Relaxed structures from a DFT study of one V atom on free-standing monolayer 1H-WS2 with one S vacancy in the upper face

They can include metastable forms and reference structures, such as a clean host or a free molecule. Learned potentials proposed many of the starting structures, and made any amorphous part.

A slab (S53VW27, net moment 3 μB), relaxed in r2SCAN+rVV10:
81
Lattice="14.2655 8.2362 0 -14.2655 8.2362 0 0 0 17" pbc="T T F"
S -0.001 0.018 6.739
S -1.595 2.819 6.824
S 1.592 2.82 6.823
S -11.043 8.214 6.829
S 11.041 8.215 6.83
S -4.757 2.765 6.919
S 4.755 2.765 6.919
S -9.489 5.486 6.917
S -6.33 5.505 6.941
S -3.176 5.51 6.938
S -0.001 5.55 6.909
S 3.174 5.51 6.938
S 6.328 5.505 6.941
S 9.487 5.486 6.917
S -7.913 8.248 6.93
S 7.911 8.248 6.93
S -1.588 8.267 6.95
S 1.586 8.267 6.949
S -6.345 10.99 6.943
S -3.166 11.001 6.946
S -0.001 11.002 6.943
S 3.164 11 6.946
S 6.343 10.99 6.943
S -1.583 13.739 6.889
S 1.581 13.739 6.888
S -4.751 8.254 6.954
S 4.748 8.253 6.954
W -1.565 0.933 8.297
W 1.564 0.933 8.294
W -0.002 3.675 8.412
W -11.104 6.418 8.437
W 11.102 6.419 8.438
W 0 14.751 8.41
W -6.333 3.672 8.5
W -3.154 3.654 8.472
W 3.151 3.653 8.472
W 6.331 3.672 8.5
W -7.925 6.418 8.493
W -4.751 6.417 8.512
W -1.586 6.423 8.497
W 1.583 6.423 8.497
W 4.749 6.417 8.512
W 7.923 6.418 8.493
W -9.528 9.162 8.462
W -6.346 9.164 8.509
W -3.169 9.176 8.517
W -0.001 9.177 8.513
W 3.167 9.176 8.517
W 6.343 9.163 8.509
W 9.526 9.162 8.462
W -4.758 11.913 8.501
W -1.576 11.938 8.494
W 1.574 11.938 8.494
W 4.756 11.913 8.5
S -4.732 2.741 10.042
S -1.501 2.657 9.996
S 1.498 2.656 9.996
S 4.729 2.741 10.042
S -9.533 5.521 10.039
S -0.001 5.473 10.03
S 9.531 5.522 10.039
S -11.2 8.25 9.965
S 11.197 8.251 9.965
S -1.548 13.84 10.016
S 1.546 13.839 10.016
S -6.343 5.502 10.066
S -3.156 5.476 10.057
S 3.153 5.475 10.056
S 6.341 5.501 10.066
S -1.584 8.25 10.073
S 1.582 8.25 10.073
S -7.957 8.251 10.052
S -4.757 8.251 10.076
S 4.755 8.251 10.075
S 7.955 8.251 10.052
S -6.347 10.998 10.067
S -3.161 11.024 10.068
S -0.001 11.025 10.066
S 3.158 11.024 10.068
S 6.345 10.998 10.067
V 0.004 0.413 10.261

A slab (S53VW27, net moment 3 μB), relaxed in r2SCAN+rVV10:
81
Lattice="14.2655 8.2362 0 -14.2655 8.2362 0 0 0 17" pbc="T T F"
V 12.596 9.198 6.189
S -1.587 2.846 7.532
S -14.228 8.213 7.481
S 11.007 8.186 7.534
S 1.615 2.738 7.607
S -4.772 2.754 7.639
S -11.084 8.255 7.609
S -1.565 13.704 7.606
S 1.574 13.705 7.608
S -9.505 5.487 7.653
S -6.343 5.499 7.672
S -3.179 5.512 7.661
S 0.015 5.516 7.653
S 3.177 5.492 7.675
S 6.335 5.486 7.681
S -7.925 8.241 7.675
S -4.757 8.242 7.688
S -1.585 8.242 7.681
S 1.589 8.242 7.684
S 4.748 8.234 7.688
S 7.901 8.232 7.661
S -9.501 10.984 7.672
S -6.344 10.974 7.684
S -3.169 10.974 7.675
S 0.002 10.971 7.672
S 3.166 10.977 7.675
S 6.331 10.978 7.672
S -4.77 13.7 7.653
W -1.546 0.894 9.048
W -12.734 9.105 9.116
W 0.014 14.709 9.114
W 0.02 3.637 9.165
W 3.165 3.644 9.219
W -6.341 3.66 9.223
W -3.173 3.65 9.191
W -11.121 6.42 9.179
W -7.935 6.408 9.231
W -4.756 6.405 9.24
W -1.582 6.398 9.227
W 1.589 6.403 9.237
W 4.753 6.401 9.249
W 7.933 6.406 9.227
W -9.529 9.149 9.223
W -3.167 9.154 9.248
W 0.001 9.153 9.245
W 6.34 9.151 9.24
W 9.517 9.158 9.192
W -7.926 11.893 9.246
W -4.752 11.894 9.237
W -1.574 11.908 9.219
W 1.577 11.912 9.223
W 4.747 11.903 9.231
W -3.14 14.635 9.165
W -6.347 9.149 9.25
W 3.168 9.157 9.25
S -1.539 2.648 10.682
S 1.535 2.652 10.731
S -11.198 8.231 10.74
S 11.203 8.244 10.682
S -1.529 13.815 10.731
S 1.538 13.816 10.74
S -4.736 2.733 10.769
S 4.736 2.734 10.796
S 0.002 5.444 10.77
S -9.547 5.511 10.774
S -6.347 5.485 10.795
S -3.16 5.459 10.783
S 3.16 5.465 10.801
S 6.352 5.493 10.804
S -7.953 8.232 10.8
S -4.755 8.232 10.811
S -1.582 8.224 10.804
S 1.583 8.231 10.81
S 4.758 8.237 10.811
S 7.957 8.242 10.783
S -6.338 10.984 10.81
S -3.154 11.002 10.801
S 0 11.002 10.796
S 3.159 11.006 10.8
S 6.341 10.989 10.795
S -4.715 13.747 10.77

A slab (S53VW27, net moment 1 μB), relaxed in r2SCAN+rVV10:
81
Lattice="14.2655 8.2362 0 -14.2655 8.2362 0 0 0 17" pbc="T T F"
V 12.505 7.22 6.131
S 14.239 8.221 7.547
S 11.069 8.319 7.64
S -1.528 13.663 7.639
S 1.606 13.685 7.65
S 1.593 2.733 7.673
S 4.756 2.746 7.726
S -4.777 2.775 7.725
S -1.611 2.785 7.65
S -9.495 5.483 7.714
S -6.342 5.501 7.741
S -3.18 5.504 7.734
S 0.001 5.509 7.713
S 3.173 5.485 7.732
S 6.34 5.491 7.732
S 9.523 5.499 7.698
S -7.929 8.242 7.732
S -4.761 8.237 7.746
S -1.586 8.234 7.74
S 1.593 8.23 7.741
S 4.753 8.231 7.746
S 7.909 8.248 7.721
S -11.103 8.25 7.673
S 0.014 10.948 7.725
S -6.34 10.981 7.732
S -3.168 10.962 7.721
S 3.176 10.967 7.733
S 6.338 10.982 7.74
W 1.488 0.86 9.179
W -1.519 0.964 9.159
W -0.012 3.643 9.234
W 11.152 6.438 9.215
W 3.149 14.641 9.234
W 0.075 14.674 9.159
W 3.156 3.639 9.276
W -6.346 3.671 9.302
W -3.166 3.659 9.277
W 6.34 3.661 9.293
W -7.934 6.413 9.294
W -4.757 6.409 9.308
W -1.585 6.401 9.294
W 1.587 6.395 9.294
W 4.755 6.397 9.303
W 7.941 6.416 9.277
W 0.006 9.142 9.302
W 3.171 9.148 9.308
W -9.537 9.15 9.276
W -6.348 9.156 9.303
W -3.17 9.153 9.303
W 6.341 9.151 9.303
W 9.502 9.176 9.269
W -4.738 11.906 9.277
W -1.568 11.878 9.268
W 1.586 11.902 9.277
W 4.75 11.9 9.294
S 1.52 2.644 10.788
S -1.537 2.685 10.81
S 4.736 2.735 10.847
S -9.544 5.512 10.836
S 0.001 5.452 10.836
S 9.579 5.531 10.804
S -11.216 8.231 10.788
S 11.202 8.267 10.756
S -1.505 13.804 10.756
S 1.556 13.799 10.81
S -4.746 2.744 10.851
S -6.352 5.499 10.867
S -3.162 5.475 10.859
S 3.161 5.459 10.856
S 6.361 5.493 10.853
S -7.958 8.244 10.856
S -4.76 8.243 10.869
S -1.584 8.229 10.864
S 1.586 8.222 10.867
S 4.759 8.229 10.869
S 7.952 8.239 10.851
S -6.328 10.999 10.853
S -3.155 11.004 10.85
S 0.003 10.991 10.851
S 3.16 10.997 10.859
S 6.335 10.987 10.865

A slab (S53VW27, net moment 1 μB), relaxed in r2SCAN+rVV10:
81
Lattice="14.2655 8.2362 0 -14.2655 8.2362 0 0 0 17" pbc="T T F"
V 0.001 2.028 6.131
S -0.003 0.028 7.548
S -1.671 2.729 7.637
S 1.668 2.724 7.641
S 11.046 8.237 7.649
S -6.343 5.492 7.739
S -3.19 5.499 7.72
S -0.001 5.474 7.698
S 3.187 5.497 7.721
S 6.341 5.491 7.74
S -11.05 8.237 7.651
S -7.911 8.237 7.734
S -4.753 8.24 7.746
S -1.587 8.235 7.732
S 1.584 8.235 7.733
S 4.751 8.239 7.746
S 7.908 8.236 7.733
S -9.476 10.984 7.726
S -6.332 10.977 7.742
S -3.164 10.982 7.732
S -0.001 10.979 7.726
S 3.162 10.98 7.732
S 6.33 10.976 7.741
S 9.472 10.985 7.724
S -4.77 13.716 7.714
S -1.57 13.726 7.675
S 1.569 13.724 7.673
S 4.769 13.715 7.714
W -0.002 3.594 9.215
W -11.105 6.422 9.235
W 11.105 6.425 9.235
W -12.674 9.064 9.162
W 12.669 9.073 9.156
W 0.004 14.752 9.179
W -3.197 3.654 9.267
W 3.193 3.654 9.269
W -7.931 6.407 9.295
W -4.755 6.404 9.303
W -1.587 6.386 9.277
W 1.584 6.385 9.277
W 4.753 6.403 9.303
W 7.929 6.407 9.295
W -9.516 9.147 9.278
W -0.001 9.15 9.293
W 9.513 9.147 9.276
W -6.338 9.151 9.309
W -3.163 9.155 9.303
W 3.161 9.154 9.303
W 6.336 9.15 9.308
W -7.915 11.895 9.302
W -4.746 11.9 9.295
W -1.574 11.919 9.277
W 1.572 11.918 9.277
W 4.744 11.899 9.295
W 7.913 11.895 9.301
S -1.561 2.638 10.755
S 1.556 2.635 10.755
S -0.001 5.41 10.804
S -3.16 5.465 10.85
S 9.545 5.509 10.836
S -11.173 8.222 10.811
S 11.172 8.226 10.809
S -0.001 11.002 10.847
S 9.515 10.973 10.85
S 4.72 13.744 10.836
S -1.528 13.833 10.788
S 1.53 13.831 10.79
S -6.348 5.492 10.864
S 3.157 5.465 10.851
S 6.346 5.492 10.865
S -7.944 8.236 10.86
S -4.748 8.236 10.869
S -1.578 8.216 10.853
S 1.575 8.215 10.853
S 4.746 8.235 10.869
S 7.942 8.236 10.859
S -9.518 10.973 10.851
S -6.328 10.986 10.868
S -3.148 11.005 10.857
S 3.147 11.004 10.857
S 6.327 10.986 10.867

A slab (S53VW27, net moment 3 μB), relaxed in r2SCAN+rVV10:
81
Lattice="14.2655 8.2362 0 -14.2655 8.2362 0 0 0 17" pbc="T T F"
S -0.323 0.187 5.843
V -13.575 7.836 7.519
S -11.177 8.253 7.949
S 1.529 13.788 7.949
S -4.727 2.728 7.998
S -1.524 2.653 7.984
S 1.595 2.727 8.008
S 4.751 2.76 8.017
S -9.53 5.501 7.997
S -6.338 5.486 8.003
S -3.153 5.458 8.005
S 0.007 5.483 8.009
S 3.174 5.486 8.021
S 6.346 5.493 8.017
S -7.946 8.246 8.007
S -4.754 8.225 8.014
S -1.585 8.229 8.018
S 1.586 8.234 8.016
S 4.764 8.24 8.014
S 7.962 8.236 8.005
S 11.205 8.228 7.984
S -6.338 10.98 8.016
S -3.165 10.979 8.021
S -0.015 10.977 8.018
S 3.15 10.993 8.007
S 6.344 10.981 8.003
S -4.745 13.723 8.009
S -1.565 13.726 8.009
W -1.362 0.786 9.485
W -11.14 6.431 9.548
W 1.5 0.943 9.581
W -3.131 3.61 9.557
W 0.013 3.63 9.557
W -6.326 3.651 9.56
W 3.172 3.658 9.592
W 6.342 3.66 9.579
W -7.941 6.409 9.558
W -4.746 6.385 9.568
W -1.58 6.388 9.571
W 1.588 6.401 9.58
W 4.76 6.41 9.58
W 7.942 6.409 9.571
W -6.349 9.144 9.572
W -3.172 9.144 9.58
W 0.001 9.149 9.579
W 9.573 9.141 9.557
W -9.549 9.164 9.565
W 3.171 9.161 9.572
W 6.363 9.153 9.567
W -4.75 11.895 9.58
W -1.583 11.895 9.592
W 1.554 11.923 9.565
W 4.744 11.907 9.558
W -3.137 14.645 9.557
W -0.068 14.701 9.582
S -1.515 2.602 11.084
S -4.724 2.726 11.117
S -3.153 5.445 11.126
S -9.543 5.509 11.109
S -6.346 5.483 11.121
S -0.002 5.466 11.13
S 3.174 5.495 11.148
S 6.353 5.497 11.138
S 9.53 5.504 11.13
S -11.177 8.235 11.118
S -7.958 8.239 11.123
S -4.761 8.216 11.133
S -1.585 8.221 11.138
S 1.591 8.237 11.139
S 7.973 8.243 11.126
S 11.254 8.246 11.084
S 4.769 8.25 11.133
S -9.51 10.969 11.143
S -6.339 10.974 11.139
S -3.173 10.975 11.148
S 0.01 10.986 11.144
S 3.151 11.007 11.123
S 6.344 10.989 11.121
S 1.545 13.797 11.118
S 1.548 2.734 11.157
S -1.595 13.764 11.157

A slab (S53VW27, net moment 3 μB), relaxed in r2SCAN+rVV10:
81
Lattice="14.2655 8.2362 0 -14.2655 8.2362 0 0 0 17" pbc="T T F"
S -1.596 3.053 6.742
S 1.845 13.564 6.742
S 9.348 5.398 6.94
S -3.201 5.614 6.949
S 14.238 8.221 6.936
S 3.261 10.893 6.949
S 1.578 2.715 6.972
S 4.723 2.727 7.025
S -4.764 2.758 6.966
S -9.415 5.458 6.953
S -6.323 5.507 6.978
S 3.159 5.465 7.004
S 6.29 5.455 7.031
S 0.019 5.59 6.953
S -11.125 8.245 6.972
S -7.953 8.24 7.004
S 1.607 8.244 6.978
S 4.785 8.185 7.002
S 7.934 8.21 7.016
S 11.091 8.212 7.011
S -4.784 8.289 7.002
S -1.599 8.29 6.983
S 6.38 10.943 6.983
S -6.397 10.957 7.031
S -3.189 11.003 7.016
S 0.006 10.968 6.967
S -1.608 13.736 7.011
W -1.641 1.416 8.376
W 0.406 14.345 8.376
W 1.49 0.86 8.505
W -6.322 3.67 8.539
W -0.016 3.744 8.481
W -3.187 3.783 8.488
W -7.901 6.397 8.548
W 1.589 6.431 8.549
W -4.767 6.458 8.549
W -1.591 6.462 8.529
V 12.788 7.384 8.55
W 3.209 9.116 8.549
W 0.017 9.163 8.539
W 1.682 11.822 8.488
W 4.8 11.864 8.528
W 3.234 14.587 8.481
W 3.123 3.633 8.57
W 6.292 3.633 8.601
W 10.775 6.221 8.589
W 4.726 6.375 8.585
W 7.872 6.366 8.597
W -9.558 9.124 8.57
W -6.382 9.142 8.585
W 6.358 9.124 8.568
W -3.185 9.181 8.568
W 9.516 9.172 8.551
W -4.816 11.87 8.597
W -1.564 11.892 8.551
S 1.476 2.674 10.075
S 4.69 2.708 10.146
S -4.726 2.784 10.088
S -1.59 2.931 10.115
S -6.324 5.495 10.114
S -0.003 5.537 10.088
S 3.122 5.465 10.136
S -3.179 5.562 10.097
S -11.212 8.178 10.075
S -7.972 8.208 10.136
S 1.596 8.248 10.114
S 4.769 8.213 10.137
S 7.954 8.243 10.134
S -4.769 8.26 10.137
S -1.577 8.267 10.109
S 11.225 8.288 10.059
S 3.227 10.939 10.097
S -3.15 11.004 10.134
S 0.048 10.988 10.088
S 6.37 10.974 10.109
S 1.743 13.63 10.115
S 4.793 13.702 10.088
S -1.475 13.814 10.059
S 6.279 5.465 10.165
S -6.393 10.942 10.165
S 9.365 5.407 10.258

A slab (S53VW27, net moment 5 μB), relaxed in r2SCAN+rVV10:
81
Lattice="14.2655 8.2362 0 -14.2655 8.2362 0 0 0 17" pbc="T T F"
S -0.015 16.428 6.81
S 1.55 2.794 6.887
S -11.071 8.208 6.895
S 11.078 8.234 6.94
S -1.658 13.703 6.884
S 1.625 13.678 6.86
S 4.787 13.696 6.944
S -1.604 2.703 6.959
S -6.341 5.483 6.995
S -3.187 5.471 6.998
S -0.034 5.5 6.969
S 3.15 5.489 6.972
S 6.313 5.47 6.988
S 9.462 5.465 6.965
S -7.946 8.238 7
S -4.774 8.228 7.012
S -1.617 8.233 6.995
S 1.56 8.231 6.978
S 4.74 8.22 6.984
S 7.91 8.221 6.98
S -9.525 10.958 6.976
S -6.363 10.96 7.001
S -3.19 10.974 6.993
S -0.034 10.97 6.956
S 3.157 10.955 6.958
S 6.339 10.96 6.981
S 9.499 10.973 6.982
V 0.014 14.597 8.255
W -12.718 9.116 8.37
W -3.173 3.623 8.545
W -0.027 3.641 8.499
W 3.139 3.638 8.511
W -7.941 6.393 8.546
W 1.559 6.396 8.536
W 4.729 6.391 8.547
W 7.904 6.391 8.544
W 11.065 6.421 8.485
W -9.57 9.134 8.538
W 3.15 9.141 8.539
W 6.327 9.134 8.546
W 9.508 9.14 8.532
W 12.741 9.057 8.489
W -0.022 9.152 8.543
W -1.584 11.929 8.516
W 1.554 11.897 8.487
W 4.74 11.881 8.525
W 3.171 14.624 8.456
W -4.765 6.39 8.568
W -1.605 6.396 8.553
W -6.366 9.14 8.573
W -3.188 9.153 8.567
W -7.954 11.878 8.556
W -4.775 11.891 8.552
W 7.915 11.882 8.551
S 1.526 2.666 10.019
S 1.537 13.798 10.011
S -1.499 13.9 9.984
S -1.548 2.645 10.072
S 4.702 2.726 10.1
S -6.361 5.475 10.119
S -3.171 5.454 10.119
S -0.017 5.457 10.091
S 3.134 5.458 10.094
S 6.316 5.478 10.112
S 9.513 5.498 10.09
S -11.271 8.167 10.09
S -7.982 8.223 10.114
S -4.771 8.228 10.132
S -1.596 8.232 10.118
S 1.563 8.228 10.102
S 4.733 8.225 10.108
S 7.924 8.223 10.105
S 11.14 8.22 10.069
S -6.362 10.978 10.125
S -3.16 11.016 10.106
S -0.015 11.006 10.084
S 3.132 10.992 10.079
S 6.317 10.969 10.104
S 9.507 10.957 10.108
S 4.719 13.715 10.073
W 0.354 15.946 10.19

A slab (S53VW27, net moment 3 μB), relaxed in r2SCAN+rVV10:
81
Lattice="14.2655 8.2362 0 -14.2655 8.2362 0 0 0 17" pbc="T T F"
S -2.094 13.526 6.692
S 2.092 13.525 6.692
S -0.001 10.996 7.011
V -0.001 14.125 7.008
S -1.607 2.75 7.095
S 1.605 2.75 7.095
S -9.384 5.495 7.128
S -0.001 5.481 7.136
S 9.383 5.495 7.128
S -1.597 8.225 7.118
S 1.595 8.225 7.118
S -11.052 8.277 7.076
S 11.05 8.277 7.076
S -3.259 10.911 7.093
S 3.257 10.911 7.093
S -0.001 16.439 7.058
S -4.759 2.762 7.162
S 4.757 2.762 7.162
S -6.309 5.49 7.176
S -3.172 5.492 7.157
S 3.17 5.492 7.157
S 6.307 5.49 7.176
S -7.904 8.243 7.162
S -4.771 8.219 7.167
S 4.769 8.219 7.167
S 7.902 8.243 7.162
S -6.378 10.972 7.157
S 6.376 10.972 7.157
W -1.642 11.94 8.529
W 1.64 11.94 8.529
W -11.069 6.415 8.593
W 11.067 6.415 8.594
W -12.674 9.112 8.617
W 12.672 9.113 8.617
W -0.001 9.183 8.635
W -0.001 3.614 8.669
W -6.329 3.662 8.738
W -3.158 3.655 8.71
W 3.156 3.655 8.71
W 6.327 3.662 8.738
W -7.888 6.417 8.731
W -4.738 6.402 8.741
W -1.579 6.406 8.702
W 1.576 6.406 8.702
W 4.736 6.402 8.741
W 7.886 6.417 8.731
W -3.171 9.145 8.698
W 3.169 9.145 8.698
W -9.508 9.157 8.706
W -6.342 9.156 8.736
W 6.34 9.156 8.736
W 9.506 9.158 8.706
W -4.781 11.894 8.686
W 4.78 11.894 8.686
W -0.001 15.058 9.061
S -0.001 11.091 10.096
S -1.546 2.654 10.229
S 1.543 2.653 10.228
S -9.53 5.511 10.226
S -0.001 5.454 10.247
S 9.528 5.511 10.226
S -11.151 8.206 10.204
S 11.149 8.206 10.204
S -1.551 8.269 10.24
S 1.549 8.269 10.24
S -3.129 11.024 10.201
S 3.127 11.024 10.201
S -1.632 13.763 10.198
S 1.63 13.763 10.198
S -4.733 2.74 10.286
S 4.731 2.74 10.286
S -6.324 5.491 10.308
S -3.136 5.482 10.287
S 3.134 5.482 10.287
S 6.322 5.491 10.308
S -7.937 8.247 10.296
S -4.736 8.248 10.292
S 4.734 8.248 10.292
S 7.935 8.247 10.296
S -6.332 10.994 10.291
S 6.331 10.994 10.291

A slab (S53VW27, net moment 3 μB), relaxed in r2SCAN+rVV10:
81
Lattice="14.2655 8.2362 0 -14.2655 8.2362 0 0 0 17" pbc="T T F"
S 14.261 8.234 6.74
S 1.573 2.809 6.83
S -11.046 8.214 6.824
S -1.649 13.699 6.83
S 1.625 13.69 6.825
S -1.595 2.744 6.889
S 4.754 2.743 6.92
S -3.176 5.484 6.947
S -0.013 5.519 6.917
S 3.168 5.504 6.93
S 6.326 5.491 6.943
S 9.476 5.481 6.917
S -7.926 8.238 6.939
S -1.596 8.242 6.943
S 1.583 8.246 6.941
S 7.925 8.239 6.947
S 11.087 8.24 6.889
S -6.353 10.972 6.941
S -3.186 10.971 6.93
S -0.002 10.978 6.92
S 3.165 10.975 6.939
S 9.509 10.978 6.944
S 4.786 13.705 6.91
S -6.332 5.484 6.95
S -4.763 8.23 6.954
S 4.753 8.24 6.954
S 6.346 10.972 6.95
W -12.694 9.132 8.296
W 0.006 14.658 8.297
W -0.012 3.655 8.438
W 11.09 6.413 8.438
W 12.755 9.104 8.41
W 3.162 14.643 8.413
W -3.159 3.638 8.495
W 3.152 3.648 8.462
W 6.326 3.655 8.501
W -7.931 6.404 8.498
W -4.754 6.399 8.517
W -1.59 6.406 8.501
W 1.577 6.408 8.493
W 4.744 6.403 8.509
W 7.919 6.404 8.501
W -9.545 9.147 8.473
W -6.352 9.148 8.512
W 6.343 9.148 8.517
W 9.532 9.147 8.495
W -3.177 9.156 8.509
W -0.006 9.16 8.501
W 3.163 9.157 8.512
W -4.764 11.897 8.493
W -1.587 11.913 8.462
W 1.568 11.923 8.473
W 4.75 11.896 8.498
W 7.928 11.891 8.514
S -1.526 2.663 10.017
S 1.528 2.657 9.965
S 4.72 2.734 10.043
S -0.004 5.464 10.039
S 9.528 5.501 10.039
S -11.234 8.214 9.998
S 11.193 8.22 10.017
S -0.011 11.012 10.043
S 4.72 13.743 10.031
S -1.541 13.815 9.965
S 1.531 13.852 9.998
S -6.349 5.489 10.074
S -3.158 5.468 10.069
S 3.148 5.464 10.052
S 6.332 5.485 10.067
S -7.965 8.238 10.057
S -4.761 8.237 10.076
S -1.587 8.24 10.067
S 1.574 8.236 10.067
S 4.748 8.235 10.076
S 7.948 8.231 10.069
S -6.349 10.985 10.067
S -3.161 11.008 10.052
S 3.145 11.01 10.057
S 6.333 10.984 10.074
S 9.528 10.967 10.067
V 0.337 16.275 10.26

A slab (S53VW27, net moment 1 μB), relaxed in r2SCAN+rVV10:
81
Lattice="14.2655 8.2362 0 -14.2655 8.2362 0 0 0 17" pbc="T T F"
V 0 14.563 6.179
S -0.002 0.061 7.485
S -1.611 2.736 7.618
S 1.608 2.733 7.62
S -11.032 8.243 7.583
S 11.028 8.242 7.581
S -1.642 13.716 7.591
S 1.641 13.714 7.591
S -9.469 5.477 7.651
S -6.324 5.487 7.687
S -3.169 5.485 7.681
S -0.001 5.476 7.67
S 3.166 5.484 7.682
S 6.322 5.486 7.688
S 9.468 5.478 7.652
S -7.898 8.235 7.677
S -4.744 8.23 7.697
S -1.585 8.227 7.692
S 1.582 8.227 7.692
S 4.742 8.229 7.698
S 7.895 8.235 7.677
S -9.497 10.986 7.671
S -6.338 10.974 7.687
S -3.169 10.971 7.682
S -0.001 10.974 7.669
S 3.167 10.97 7.681
S 6.336 10.973 7.687
S 9.494 10.986 7.67
W -12.66 9.044 9.096
W 12.656 9.048 9.093
W 0.004 14.798 9.15
W -3.168 3.635 9.22
W -0.002 3.602 9.188
W 3.166 3.635 9.221
W -11.068 6.434 9.175
W -7.915 6.403 9.238
W -1.58 6.385 9.245
W 1.578 6.385 9.245
W 7.913 6.403 9.239
W 11.067 6.437 9.176
W -9.508 9.145 9.217
W 9.505 9.146 9.217
W -0.001 9.153 9.247
W -7.926 11.891 9.248
W -4.751 11.902 9.238
W -1.569 11.915 9.217
W 1.568 11.914 9.218
W 4.749 11.902 9.237
W 7.924 11.891 9.247
W -4.743 6.396 9.257
W 4.74 6.395 9.257
W -6.332 9.147 9.255
W 6.33 9.147 9.255
W -3.162 9.153 9.256
W 3.16 9.152 9.256
S -1.552 2.609 10.717
S 1.549 2.607 10.717
S -1.542 13.854 10.717
S 1.544 13.853 10.719
S -0.001 5.421 10.784
S -9.529 5.508 10.783
S -6.338 5.485 10.812
S -3.152 5.452 10.808
S 3.15 5.452 10.808
S 6.336 5.485 10.813
S 9.528 5.509 10.783
S -11.16 8.222 10.754
S -7.938 8.234 10.804
S -4.745 8.232 10.821
S -1.576 8.225 10.812
S 1.574 8.224 10.812
S 4.742 8.232 10.821
S 7.936 8.234 10.803
S 11.158 8.224 10.753
S -9.525 10.964 10.796
S -6.332 10.985 10.81
S -3.147 11.012 10.8
S -0.001 11.012 10.796
S 3.146 11.012 10.8
S 6.33 10.985 10.81
S 9.522 10.964 10.795

A slab (S53VW27, net moment 3 μB), relaxed in r2SCAN+rVV10:
81
Lattice="14.2655 8.2362 0 -14.2655 8.2362 0 0 0 17" pbc="T T F"
S -1.574 13.367 5.87
V -1.513 14.584 7.509
S -0.013 16.448 7.759
S -1.593 2.728 7.872
S 1.606 2.714 7.895
S -9.511 5.496 7.944
S -6.334 5.505 7.942
S -3.168 5.499 7.926
S 0.006 5.503 7.915
S 3.176 5.493 7.947
S -11.091 8.245 7.918
S 11.131 8.182 7.867
S -1.582 8.272 7.939
S 1.582 8.267 7.948
S 9.509 10.972 7.928
S 4.767 2.753 7.956
S 6.35 5.496 7.974
S 4.754 8.243 7.963
S 7.921 8.225 7.957
S -7.922 8.253 7.956
S -4.744 8.27 7.954
S -6.327 11 7.976
S 3.155 11.003 7.963
S 6.336 10.984 7.951
S -3.139 11.069 7.97
S -0.024 11.068 7.963
S -4.738 13.729 7.989
S 1.528 13.744 7.973
W 0.003 3.628 9.441
W -12.751 9.087 9.421
W 12.743 9.109 9.392
W -3.154 3.643 9.47
W 3.16 3.646 9.498
W -6.33 3.665 9.498
W 6.34 3.666 9.535
W -11.106 6.421 9.5
W -7.923 6.415 9.508
W -4.741 6.418 9.501
W -1.58 6.413 9.485
W 1.58 6.413 9.495
W 4.75 6.408 9.524
W 7.932 6.413 9.544
W 9.533 9.138 9.489
W -9.525 9.159 9.511
W -6.336 9.163 9.524
W -3.151 9.192 9.511
W -0.008 9.191 9.507
W 3.167 9.168 9.52
W 6.347 9.158 9.52
W -4.74 11.921 9.543
W 1.572 11.928 9.531
W 4.755 11.91 9.516
W -1.57 12.043 9.511
W -3.166 14.643 9.571
W 0.061 14.772 9.561
S -4.733 2.735 11.045
S -1.532 2.664 10.993
S 1.528 2.656 11.011
S -3.149 5.474 11.045
S -0.003 5.457 11.029
S -11.19 8.249 11.038
S 11.196 8.274 11.04
S 4.733 2.745 11.081
S -9.513 5.512 11.069
S -6.325 5.498 11.062
S 3.145 5.479 11.068
S 6.33 5.498 11.097
S 9.507 5.494 11.131
S -7.937 8.241 11.078
S -1.577 8.246 11.059
S 1.57 8.248 11.066
S 4.753 8.245 11.083
S -4.733 8.251 11.072
S 7.957 8.26 11.081
S -6.335 10.984 11.096
S -3.107 11.039 11.074
S -0.036 11.035 11.074
S 3.168 11 11.085
S 6.352 10.996 11.073
S 1.596 13.781 11.099
S -1.519 13.857 11.107
